Relaxed structures from a DFT study of Si2H6 adsorbed on Si-terminated MnP-type RhSi(011) (axes b < a < c)

They can include metastable forms and reference structures, such as a clean host or a free molecule. Learned potentials proposed many of the starting structures, and made any amorphous part.

A slab (H6Rh48Si50), relaxed in rev-vdW-DF2 with the first 48 atoms held:
104
Lattice="13.2151 0 0 -5.5688 11.9845 0 0 0 25" pbc="T T F"
Si 12.645 1.027 6
Si 5.431 1.414 6
Si 7.949 4.023 6
Si 0.735 4.41 6
Si 3.253 7.019 6
Si 9.255 7.406 6
Si -1.443 10.016 6
Si 4.559 10.403 6
Rh 10.353 0.718 6.726
Rh 1.421 2.201 6.726
Rh 5.657 3.714 6.726
Rh 9.94 5.197 6.726
Rh 0.961 6.71 6.726
Rh 5.244 8.194 6.726
Rh -3.735 9.707 6.726
Rh 0.548 11.19 6.726
Rh 3.475 0.243 6.992
Rh 7.711 1.756 6.992
Rh -1.221 3.239 6.992
Rh 3.015 4.752 6.992
Rh 7.298 6.235 6.992
Rh -1.681 7.748 6.992
Rh 2.602 9.231 6.992
Rh 6.838 10.744 6.992
Si 3.701 2.543 7.718
Si 9.702 2.93 7.718
Si -0.995 5.539 7.718
Si 5.006 5.926 7.718
Si 7.524 8.535 7.718
Si 0.31 8.922 7.718
Si 2.828 11.531 7.718
Si -4.386 11.918 7.718
Si 0.161 2.173 8.795
Si 6.162 2.559 8.795
Si 8.68 5.169 8.795
Si 1.466 5.556 8.795
Si 3.984 8.165 8.795
Si -3.23 8.552 8.795
Si -0.712 11.161 8.795
Si 5.289 11.548 8.795
Rh 6.848 0.35 9.521
Rh 11.084 1.863 9.521
Rh 2.152 3.346 9.521
Rh 6.388 4.859 9.521
Rh -2.544 6.343 9.521
Rh 1.692 7.856 9.521
Rh 5.975 9.339 9.521
Rh -3.004 10.852 9.521
Rh 4.211 1.396 9.732
Rh 8.448 2.925 9.738
Rh -0.468 4.404 9.746
Rh 8.044 7.388 9.737
Rh -0.945 8.906 9.732
Rh 3.35 10.386 9.744
Rh 7.574 11.909 9.743
Rh 3.745 5.902 9.754
Si 9.128 0.713 10.474
Si 1.896 1.093 10.53
Si 4.434 3.696 10.477
Si 10.459 4.078 10.501
Si -0.255 6.7 10.49
Si 5.756 7.077 10.48
Si 8.252 9.693 10.487
Si 1.054 10.069 10.484
Si 11.714 0.806 11.636
Si 0.914 3.409 11.588
Si 2.293 6.785 11.631
Si -2.377 9.744 11.64
Si 5.598 0.453 11.651
Si 7.009 3.792 11.661
Si 9.443 6.439 11.656
Si 4.748 9.447 11.662
Rh 3.279 0.161 12.244
Rh 7.703 1.573 12.253
Rh -1.366 3.136 12.312
Rh 7.143 6.159 12.276
Rh -1.666 7.527 12.251
Rh 2.436 9.142 12.278
Rh 6.847 10.579 12.275
Rh 2.96 4.566 12.36
Rh 5.002 2.636 12.497
Rh 9.242 4.152 12.505
Rh 4.533 7.151 12.486
Rh 8.84 8.617 12.511
Rh -0.166 10.142 12.502
Rh 4.15 11.628 12.488
Rh 0.321 5.566 12.678
Rh 0.66 1.193 12.83
Si 5.24 4.943 13.037
Si 1.836 11.327 13.03
Si 9.925 1.941 13.064
Si 2.74 2.309 13.073
Si 0.535 7.938 13.069
Si 6.532 8.336 13.056
Si -4.119 10.903 13.056
Si -2.045 5.361 13.213
H 1.722 5.043 13.606
H 0.007 0.572 14.24
Si -0.264 4.593 14.778
Si -0.205 2.221 14.922
H -1.86 4.971 14.937
H 11.668 1.83 15.482
H 0.77 1.974 16.046
H 0.193 5.387 15.976

A slab (H6Rh48Si50), relaxed in rev-vdW-DF2 with the first 48 atoms held:
104
Lattice="13.2151 0 0 -5.5688 11.9845 0 0 0 25" pbc="T T F"
Si 12.645 1.027 6
Si 5.431 1.414 6
Si 7.949 4.023 6
Si 0.735 4.41 6
Si 3.253 7.019 6
Si 9.255 7.406 6
Si -1.443 10.016 6
Si 4.559 10.403 6
Rh 10.353 0.718 6.726
Rh 1.421 2.201 6.726
Rh 5.657 3.714 6.726
Rh 9.94 5.197 6.726
Rh 0.961 6.71 6.726
Rh 5.244 8.194 6.726
Rh -3.735 9.707 6.726
Rh 0.548 11.19 6.726
Rh 3.475 0.243 6.992
Rh 7.711 1.756 6.992
Rh -1.221 3.239 6.992
Rh 3.015 4.752 6.992
Rh 7.298 6.235 6.992
Rh -1.681 7.748 6.992
Rh 2.602 9.231 6.992
Rh 6.838 10.744 6.992
Si 3.701 2.543 7.718
Si 9.702 2.93 7.718
Si -0.995 5.539 7.718
Si 5.006 5.926 7.718
Si 7.524 8.535 7.718
Si 0.31 8.922 7.718
Si 2.828 11.531 7.718
Si -4.386 11.918 7.718
Si 0.161 2.173 8.795
Si 6.162 2.559 8.795
Si 8.68 5.169 8.795
Si 1.466 5.556 8.795
Si 3.984 8.165 8.795
Si -3.23 8.552 8.795
Si -0.712 11.161 8.795
Si 5.289 11.548 8.795
Rh 6.848 0.35 9.521
Rh 11.084 1.863 9.521
Rh 2.152 3.346 9.521
Rh 6.388 4.859 9.521
Rh -2.544 6.343 9.521
Rh 1.692 7.856 9.521
Rh 5.975 9.339 9.521
Rh -3.004 10.852 9.521
Rh 4.212 1.395 9.735
Rh 8.446 2.916 9.728
Rh -0.472 4.393 9.724
Rh 3.746 5.916 9.733
Rh 8.046 7.388 9.729
Rh -0.947 8.909 9.734
Rh 7.569 11.908 9.722
Rh 3.352 10.398 9.752
Si 9.151 0.698 10.523
Si 1.898 1.088 10.529
Si 4.427 3.701 10.477
Si 10.451 4.082 10.471
Si -0.265 6.699 10.484
Si 5.752 7.073 10.472
Si 8.261 9.697 10.467
Si 1.053 10.075 10.494
Si 5.607 0.459 11.648
Si 4.742 9.443 11.63
Si 11.683 0.818 11.65
Si 0.919 3.456 11.661
Si 7.01 3.771 11.652
Si 9.451 6.46 11.66
Si 2.313 6.8 11.664
Si -2.367 9.785 11.652
Rh -1.382 3.184 12.244
Rh 7.139 6.159 12.246
Rh 6.838 10.574 12.23
Rh 3.305 0.181 12.28
Rh 7.736 1.55 12.255
Rh 3.019 4.578 12.267
Rh -1.675 7.577 12.273
Rh 2.449 9.181 12.278
Rh 5.025 2.633 12.495
Rh 9.219 4.176 12.479
Rh 0.326 5.641 12.5
Rh 4.541 7.168 12.496
Rh 8.841 8.632 12.492
Rh -0.156 10.159 12.522
Rh 0.687 1.171 12.637
Rh 4.179 11.587 12.758
Si 2.732 2.353 13.049
Si 5.25 4.946 13.03
Si 6.548 8.331 13.021
Si -4.131 10.922 13.022
Si 9.917 2.027 13.142
Si -1.981 5.339 13.054
Si 0.554 7.946 13.058
Si 1.801 11.357 13.096
H 4.448 10.638 14.148
H 0.158 1.381 14.492
H 10.262 1.879 14.796
Si 10.41 0.211 14.919
Si 12.659 0.499 15.545
H 7.839 11.211 15.759
H 9.491 0.161 16.101
H -0.508 1.315 16.802

A slab (H6Rh48Si50), relaxed in rev-vdW-DF2 with the first 48 atoms held:
104
Lattice="13.2151 0 0 -5.5688 11.9845 0 0 0 25" pbc="T T F"
Si 12.645 1.027 6
Si 5.431 1.414 6
Si 7.949 4.023 6
Si 0.735 4.41 6
Si 3.253 7.019 6
Si 9.255 7.406 6
Si -1.443 10.016 6
Si 4.559 10.403 6
Rh 10.353 0.718 6.726
Rh 1.421 2.201 6.726
Rh 5.657 3.714 6.726
Rh 9.94 5.197 6.726
Rh 0.961 6.71 6.726
Rh 5.244 8.194 6.726
Rh -3.735 9.707 6.726
Rh 0.548 11.19 6.726
Rh 3.475 0.243 6.992
Rh 7.711 1.756 6.992
Rh -1.221 3.239 6.992
Rh 3.015 4.752 6.992
Rh 7.298 6.235 6.992
Rh -1.681 7.748 6.992
Rh 2.602 9.231 6.992
Rh 6.838 10.744 6.992
Si 3.701 2.543 7.718
Si 9.702 2.93 7.718
Si -0.995 5.539 7.718
Si 5.006 5.926 7.718
Si 7.524 8.535 7.718
Si 0.31 8.922 7.718
Si 2.828 11.531 7.718
Si -4.386 11.918 7.718
Si 0.161 2.173 8.795
Si 6.162 2.559 8.795
Si 8.68 5.169 8.795
Si 1.466 5.556 8.795
Si 3.984 8.165 8.795
Si -3.23 8.552 8.795
Si -0.712 11.161 8.795
Si 5.289 11.548 8.795
Rh 6.848 0.35 9.521
Rh 11.084 1.863 9.521
Rh 2.152 3.346 9.521
Rh 6.388 4.859 9.521
Rh -2.544 6.343 9.521
Rh 1.692 7.856 9.521
Rh 5.975 9.339 9.521
Rh -3.004 10.852 9.521
Rh 4.225 1.404 9.738
Rh 8.443 2.918 9.737
Rh -0.474 4.396 9.742
Rh 3.754 5.925 9.746
Rh 8.038 7.39 9.732
Rh -0.945 8.901 9.732
Rh 7.571 11.909 9.745
Rh 3.338 10.377 9.754
Si 9.125 0.712 10.48
Si 1.933 1.088 10.474
Si 4.423 3.713 10.501
Si 10.446 4.078 10.487
Si -0.243 6.673 10.53
Si 5.746 7.087 10.491
Si 8.251 9.694 10.484
Si 1.047 10.073 10.476
Si 0.928 3.474 11.636
Si 9.402 6.446 11.64
Si 2.271 6.762 11.589
Si 4.751 9.434 11.631
Si 5.618 0.464 11.661
Si 11.699 0.797 11.663
Si 6.993 3.787 11.656
Si -2.384 9.762 11.651
Rh -1.671 7.536 12.244
Rh 3.314 0.159 12.253
Rh 7.708 1.583 12.276
Rh -1.375 3.178 12.274
Rh 2.984 4.579 12.313
Rh 7.091 6.157 12.252
Rh 6.828 10.557 12.279
Rh 2.459 9.104 12.361
Rh 0.714 1.174 12.487
Rh 5.003 2.641 12.505
Rh 9.222 4.159 12.511
Rh 8.832 8.618 12.502
Rh -0.153 10.141 12.497
Rh 4.139 11.62 12.486
Rh 4.476 7.132 12.681
Rh 0.367 5.595 12.83
Si -4.152 10.933 13.03
Si 1.839 11.33 13.037
Si 9.94 1.947 13.056
Si 2.711 2.328 13.064
Si -2.029 5.354 13.056
Si 0.504 7.952 13.074
Si 6.537 8.325 13.07
Si 5.289 4.899 13.213
H 3.427 8.201 13.605
H 0.072 4.743 14.24
Si 3.836 6.183 14.776
H 4.861 4.9 14.935
Si 1.66 5.234 14.922
H 1.868 3.849 15.476
H 4.359 6.932 15.976
H 1.026 6.009 16.05

A slab (H6Rh48Si50), relaxed in rev-vdW-DF2 with the first 48 atoms held:
104
Lattice="13.2151 0 0 -5.5688 11.9845 0 0 0 25" pbc="T T F"
Si 12.645 1.027 6
Si 5.431 1.414 6
Si 7.949 4.023 6
Si 0.735 4.41 6
Si 3.253 7.019 6
Si 9.255 7.406 6
Si -1.443 10.016 6
Si 4.559 10.403 6
Rh 10.353 0.718 6.726
Rh 1.421 2.201 6.726
Rh 5.657 3.714 6.726
Rh 9.94 5.197 6.726
Rh 0.961 6.71 6.726
Rh 5.244 8.194 6.726
Rh -3.735 9.707 6.726
Rh 0.548 11.19 6.726
Rh 3.475 0.243 6.992
Rh 7.711 1.756 6.992
Rh -1.221 3.239 6.992
Rh 3.015 4.752 6.992
Rh 7.298 6.235 6.992
Rh -1.681 7.748 6.992
Rh 2.602 9.231 6.992
Rh 6.838 10.744 6.992
Si 3.701 2.543 7.718
Si 9.702 2.93 7.718
Si -0.995 5.539 7.718
Si 5.006 5.926 7.718
Si 7.524 8.535 7.718
Si 0.31 8.922 7.718
Si 2.828 11.531 7.718
Si -4.386 11.918 7.718
Si 0.161 2.173 8.795
Si 6.162 2.559 8.795
Si 8.68 5.169 8.795
Si 1.466 5.556 8.795
Si 3.984 8.165 8.795
Si -3.23 8.552 8.795
Si -0.712 11.161 8.795
Si 5.289 11.548 8.795
Rh 6.848 0.35 9.521
Rh 11.084 1.863 9.521
Rh 2.152 3.346 9.521
Rh 6.388 4.859 9.521
Rh -2.544 6.343 9.521
Rh 1.692 7.856 9.521
Rh 5.975 9.339 9.521
Rh -3.004 10.852 9.521
Rh 4.223 1.398 9.744
Rh 8.446 2.921 9.743
Rh -0.485 4.392 9.732
Rh 3.752 5.922 9.738
Rh 8.051 7.4 9.747
Rh 3.348 10.385 9.737
Rh 7.574 11.902 9.732
Rh -0.951 8.898 9.754
Si 9.125 0.705 10.487
Si 1.927 1.081 10.484
Si 4.432 3.709 10.473
Si 10.414 4.089 10.53
Si -0.262 6.692 10.476
Si 5.763 7.074 10.501
Si 8.264 9.696 10.49
Si 1.06 10.073 10.48
Si 11.711 0.755 11.64
Si 7.018 3.802 11.636
Si 9.433 6.404 11.588
Si -2.403 9.78 11.631
Si 5.62 0.458 11.662
Si 0.902 3.449 11.651
Si 2.312 6.788 11.661
Si 4.746 9.435 11.656
Rh -1.417 3.157 12.244
Rh 3.309 0.153 12.278
Rh 7.72 1.59 12.274
Rh 3.006 4.569 12.252
Rh 7.153 6.132 12.314
Rh 2.446 9.155 12.276
Rh 6.853 10.522 12.252
Rh -1.736 7.562 12.36
Rh 0.707 1.153 12.502
Rh 5.022 2.639 12.487
Rh 0.305 5.631 12.497
Rh 4.546 7.148 12.505
Rh -0.163 10.147 12.486
Rh 4.144 11.613 12.511
Rh 8.84 8.561 12.677
Rh 9.18 4.189 12.83
Si 2.708 2.338 13.029
Si 0.544 7.939 13.037
Si 9.968 1.914 13.056
Si 5.228 4.936 13.064
Si -1.957 5.305 13.073
Si -4.162 10.933 13.069
Si 1.836 11.332 13.056
Si 6.473 8.358 13.214
H -2.972 8.045 13.606
H 8.537 3.564 14.243
Si 8.253 7.587 14.777
Si 8.317 5.214 14.923
H 6.658 7.969 14.938
H 6.977 4.819 15.485
H 9.294 4.973 16.046
H 8.714 8.382 15.972

A slab (H6Rh48Si50), relaxed in rev-vdW-DF2 with the first 48 atoms held:
104
Lattice="13.2151 0 0 -5.5688 11.9845 0 0 0 25" pbc="T T F"
Si 12.645 1.027 6
Si 5.431 1.414 6
Si 7.949 4.023 6
Si 0.735 4.41 6
Si 3.253 7.019 6
Si 9.255 7.406 6
Si -1.443 10.016 6
Si 4.559 10.403 6
Rh 10.353 0.718 6.726
Rh 1.421 2.201 6.726
Rh 5.657 3.714 6.726
Rh 9.94 5.197 6.726
Rh 0.961 6.71 6.726
Rh 5.244 8.194 6.726
Rh -3.735 9.707 6.726
Rh 0.548 11.19 6.726
Rh 3.475 0.243 6.992
Rh 7.711 1.756 6.992
Rh -1.221 3.239 6.992
Rh 3.015 4.752 6.992
Rh 7.298 6.235 6.992
Rh -1.681 7.748 6.992
Rh 2.602 9.231 6.992
Rh 6.838 10.744 6.992
Si 3.701 2.543 7.718
Si 9.702 2.93 7.718
Si -0.995 5.539 7.718
Si 5.006 5.926 7.718
Si 7.524 8.535 7.718
Si 0.31 8.922 7.718
Si 2.828 11.531 7.718
Si -4.386 11.918 7.718
Si 0.161 2.173 8.795
Si 6.162 2.559 8.795
Si 8.68 5.169 8.795
Si 1.466 5.556 8.795
Si 3.984 8.165 8.795
Si -3.23 8.552 8.795
Si -0.712 11.161 8.795
Si 5.289 11.548 8.795
Rh 6.848 0.35 9.521
Rh 11.084 1.863 9.521
Rh 2.152 3.346 9.521
Rh 6.388 4.859 9.521
Rh -2.544 6.343 9.521
Rh 1.692 7.856 9.521
Rh 5.975 9.339 9.521
Rh -3.004 10.852 9.521
Rh 4.225 1.404 9.738
Rh 8.443 2.918 9.737
Rh -0.474 4.396 9.742
Rh 3.754 5.925 9.747
Rh 8.038 7.39 9.732
Rh -0.945 8.901 9.732
Rh 7.571 11.909 9.744
Rh 3.338 10.377 9.754
Si 9.125 0.712 10.48
Si 1.933 1.088 10.473
Si 4.423 3.713 10.501
Si 10.446 4.078 10.487
Si -0.244 6.673 10.53
Si 5.747 7.087 10.49
Si 8.251 9.694 10.484
Si 1.047 10.073 10.476
Si 0.927 3.473 11.636
Si 9.402 6.445 11.64
Si 2.269 6.76 11.589
Si 4.75 9.433 11.631
Si 5.618 0.463 11.661
Si 11.699 0.796 11.662
Si 6.993 3.786 11.656
Si -2.384 9.762 11.651
Rh -1.672 7.536 12.244
Rh 3.313 0.158 12.253
Rh 7.708 1.583 12.276
Rh -1.375 3.177 12.273
Rh 2.983 4.578 12.314
Rh 7.091 6.155 12.251
Rh 6.827 10.556 12.279
Rh 2.458 9.103 12.361
Rh 0.713 1.173 12.487
Rh 5.003 2.641 12.505
Rh 9.222 4.158 12.511
Rh 8.831 8.618 12.502
Rh -0.154 10.141 12.497
Rh 4.139 11.619 12.486
Rh 4.475 7.131 12.678
Rh 0.367 5.596 12.831
Si -4.153 10.932 13.03
Si 1.838 11.329 13.037
Si 9.94 1.946 13.056
Si 2.71 2.327 13.064
Si -2.029 5.353 13.055
Si 0.503 7.952 13.074
Si 6.537 8.323 13.069
Si 5.288 4.899 13.213
H 3.42 8.19 13.606
H 0.07 4.75 14.243
Si 3.836 6.186 14.775
H 4.859 4.904 14.938
Si 1.659 5.241 14.924
H 1.865 3.859 15.483
H 1.027 6.024 16.047
H 4.362 6.941 15.97
